Relaxed point defects in Ag2ZnSiS4 (Pc)

Each is one defect in a periodic cell, named by the atoms that it adds and removes. Nearby atoms may have rearranged, and its site needn't be the most stable one. Unless it was free, the lattice is the bulk crystal's, which may come from another functional.

One S vacancy (Ag16S31Si8Zn8), relaxed in r2SCANh:
63
Lattice="-6.3615 6.5522 7.9355 6.3615 6.5522 -7.9355 -6.4786 -6.5522 -7.9351" pbc="T T T"
Si -0.171 1.434 -12.173
S -2.316 1.312 -12.024
Ag -3.27 -1.064 -11.884
S 0.491 2.313 -10.281
Zn -0.067 4.559 -9.972
Ag -3.38 2.178 -9.916
S -2.387 -2.104 -9.676
S -2.424 4.545 -9.731
S 4.019 4.476 -9.684
Ag -0.072 1.036 -8.065
S 1.06 5.308 -8.062
S -5.377 5.44 -8.073
Si -3.242 5.391 -7.964
S -5.412 -1.525 -7.896
Si -3.28 -1.246 -7.944
S -2.648 0.794 -7.903
Si 3.195 5.365 -7.928
Ag -6.355 -5.598 -6.863
S 3.795 4.289 -6.183
S -2.615 4.357 -6.209
S -2.646 -2.152 -6.098
Zn -3.258 2.073 -6.05
Ag -6.515 4.454 -5.98
S -5.601 2.051 -5.855
Ag -0.079 4.494 -5.912
Ag -6.07 -3.092 -5.819
S 0.812 2.055 -5.818
S -8.562 1.267 -4.163
S -2.14 1.329 -4.16
Si -6.433 1.179 -4.094
S -2.124 7.833 -4.11
S -5.846 -0.888 -4.002
Si -0.007 1.226 -4.025
Ag -3.331 5.541 -3.966
S -5.834 5.906 -3.993
Si 0.014 7.766 -3.95
S 0.66 5.738 -3.808
Ag -3.35 -0.863 -3.737
S -5.762 2.278 -2.375
Ag -9.82 2.147 -2.162
S 0.549 2.186 -2.218
S 0.581 8.814 -2.179
Zn -6.408 4.58 -2.136
Zn -0.032 4.442 -1.977
Ag -3.397 8.653 -2.032
Zn -0.014 11.116 -2.012
Ag -3.247 1.999 -1.938
S -2.377 4.467 -1.844
S -5.312 5.235 -0.176
S -8.937 0.885 -0.056
Ag -6.363 1.099 -0.145
Si -3.176 5.312 -0.059
S -2.553 7.361 0.005
Ag -0.005 7.38 -0.029
S -2.427 0.815 0.144
S -2.428 4.284 1.658
Zn -9.008 2.139 1.798
Zn -3.242 2.099 1.939
Ag -6.472 4.5 1.948
Zn -3.21 8.576 1.88
S -5.57 2.063 2.183
Ag -3.17 5.464 3.831
S -5.716 5.735 4.026
